Relaxed crystal structures

La3CdAlS7 (P63), relaxed in r2SCANh:
{"group": "P6_3", "cell": {"a": 10.251, "c": 6.197}, "sites": [["La", "6c", 0.1406, 0.3776, 0], ["Cd", "2a", 0, 0, 0.2845], ["Al", "2b", "1/3", "2/3", 0.4208], ["S", "2b", "1/3", "2/3", 0.781], ["S", "6c", 0.0949, 0.2477, 0.549], ["S", "6c", 0.1039, 0.5826, 0.2732]]}

LaAlO3 (R-3c), relaxed in r2SCANh:
{"group": "R-3c", "cell": {"a": 5.357, "c": 13.083}, "sites": [["La", "6a", 0, 0, 0.25], ["Al", "6b", 0, 0, 0], ["O", "18e", 0.5302, 0, 0.25]]}

La2AlO3N (I4mm), relaxed in r2SCANh:
{"group": "I4mm", "cell": {"a": 3.768, "c": 12.714}, "sites": [["La", "2a", 0, 0, 0.345], ["La", "2a", 0, 0, 0.6325], ["Al", "2a", 0, 0, -0.0051], ["N", "2a", 0, 0, 0.1558], ["O", "2a", 0, 0, 0.8266], ["O", "4b", 0, 0.5, 0.9845]]}

La2AlO3N (Cmcm), no spin, relaxed in r2SCANh:
{"group": "Cmcm", "cell": {"a": 5.299, "b": 12.881, "c": 5.308}, "sites": [["La", "4c", 0, 0.6035, 0.25], ["La", "4c", 0, 0.8912, 0.25], ["Al", "4c", 0, 0.2616, 0.25], ["N", "4c", 0, 0.4161, 0.25], ["O", "4c", 0, 0.0835, 0.25], ["O", "8d", 0.25, 0.25, 0]]}

KLaAlF7 (P21), relaxed in r2SCANh:
{"group": "P2_1", "cell": {"a": 5.882, "b": 5.572, "c": 8.485, "beta": 99.38}, "sites": [["K", "2a", 0.7513, 0.26, 0.995], ["La", "2a", 0.3272, 0.2478, 0.333], ["Al", "2a", 0.1987, 0.2605, 0.7763], ["F", "2a", 0.1516, 0.2802, 0.5649], ["F", "2a", 0.243, 0.2527, 0.9953], ["F", "2a", 0.4154, 0.4961, 0.7925], ["F", "2a", 0.9818, 0.4882, 0.7872], ["F", "2a", 0.9802, 0.0291, 0.7737], ["F", "2a", 0.423, 0.0359, 0.7822], ["F", "2a", 0.6103, 0.3698, 0.5367]]}

RbLaAlF7 (P21), relaxed in r2SCANh:
{"group": "P2_1", "cell": {"a": 5.633, "b": 5.358, "c": 9.782, "beta": 96.29}, "sites": [["Rb", "2a", 0.749, 0.26, 0.993], ["La", "2a", 0.3159, 0.2563, 0.3647], ["Al", "2a", 0.2045, 0.2729, 0.7599], ["F", "2a", 0.1563, 0.3077, 0.5769], ["F", "2a", 0.242, 0.2549, 0.944], ["F", "2a", 0.4299, 0.5181, 0.7706], ["F", "2a", 0.9721, 0.5052, 0.7752], ["F", "2a", 0.9799, 0.0291, 0.7545], ["F", "2a", 0.4389, 0.0428, 0.7533], ["F", "2a", 0.6309, 0.3527, 0.5296]]}

KLaAlF7 (P21), relaxed in r2SCANh:
{"group": "P2_1", "cell": {"a": 5.64, "b": 5.333, "c": 9.308, "beta": 96.76}, "sites": [["K", "2a", 0.7482, 0.26, 0.995], ["La", "2a", 0.3153, 0.2526, 0.3572], ["Al", "2a", 0.2062, 0.2677, 0.7722], ["F", "2a", 0.1549, 0.2978, 0.5795], ["F", "2a", 0.2476, 0.2537, 0.9659], ["F", "2a", 0.4295, 0.5139, 0.7815], ["F", "2a", 0.974, 0.4991, 0.7872], ["F", "2a", 0.9833, 0.0226, 0.7688], ["F", "2a", 0.4407, 0.0377, 0.7665], ["F", "2a", 0.6309, 0.3435, 0.5329]]}

NaLaAlF7 (P21), relaxed in r2SCANh:
{"group": "P2_1", "cell": {"a": 5.764, "b": 5.432, "c": 8.273, "beta": 98.46}, "sites": [["Na", "2a", 0.7213, 0.27, 0.0003], ["La", "2a", 0.3134, 0.242, 0.3294], ["Al", "2a", 0.2034, 0.2538, 0.7875], ["F", "2a", 0.1364, 0.2747, 0.5719], ["F", "2a", 0.2733, 0.2445, 0.0089], ["F", "2a", 0.3792, 0.5301, 0.7931], ["F", "2a", 0.9492, 0.4343, 0.8144], ["F", "2a", 0.0313, 0.9764, 0.7925], ["F", "2a", 0.4659, 0.0694, 0.7874], ["F", "2a", 0.609, 0.3636, 0.5333]]}

KLaAlF7 (P21/c), no spin, relaxed in r2SCANh:
{"group": "P2_1/a", "cell": {"a": 11.791, "b": 5.586, "c": 8.443, "beta": 99.56}, "sites": [["K", "4e", 0.3759, 0.2554, 0.9943], ["La", "4e", 0.1639, 0.242, 0.3317], ["Al", "4e", 0.099, 0.2556, 0.776], ["F", "4e", 0.0751, 0.2697, 0.5635], ["F", "4e", 0.1216, 0.2506, 0.9968], ["F", "4e", 0.2046, 0.4946, 0.7918], ["F", "4e", 0.9861, 0.4766, 0.7812], ["F", "4e", 0.9951, 0.0185, 0.7797], ["F", "4e", 0.2131, 0.0354, 0.7831], ["F", "4e", 0.304, 0.3645, 0.5377]]}

SrLaAlO4 (I4mm), relaxed in r2SCANh:
{"group": "I4mm", "cell": {"a": 3.758, "c": 12.482}, "sites": [["La", "2a", 0, 0, 0.353], ["Sr", "2a", 0, 0, 0.6364], ["Al", "2a", 0, 0, 0.0002], ["O", "2a", 0, 0, 0.157], ["O", "2a", 0, 0, 0.8338], ["O", "4b", 0, 0.5, 0.9904]]}

KLaAlF7 (C2/m), relaxed in r2SCANh:
{"group": "C2/m", "cell": {"a": 8.094, "b": 8.106, "c": 8.527, "beta": 98.96}, "sites": [["K", "4g", 0, 0.2546, 0], ["La", "4i", 0.1903, 0, 0.6674], ["Al", "4i", 0.7152, 0, 0.7785], ["F", "4i", 0.6944, 0, 0.5689], ["F", "4i", 0.7406, 0, 0.9951], ["F", "4i", 0.9421, 0, 0.7966], ["F", "4i", 0.491, 0, 0.7741], ["F", "8j", 0.7185, 0.2242, 0.7845], ["F", "4h", 0, 0.163, 0.5]]}

KLaAlF7 (P212121), relaxed in r2SCANh:
{"group": "P2_12_12_1", "cell": {"a": 5.642, "b": 5.342, "c": 18.448}, "sites": [["K", "4a", 0.1518, 0.5001, 0.4975], ["La", "4a", 0.8434, 0.4908, 0.1783], ["Al", "4a", 0.6535, 0.5065, 0.3863], ["F", "4a", 0.6412, 0.5408, 0.2898], ["F", "4a", 0.6558, 0.4881, 0.4832], ["F", "4a", 0.8754, 0.7522, 0.392], ["F", "4a", 0.4188, 0.7379, 0.3942], ["F", "4a", 0.4317, 0.262, 0.3833], ["F", "4a", 0.8889, 0.277, 0.3829], ["F", "4a", 0.1246, 0.5841, 0.2663]]}
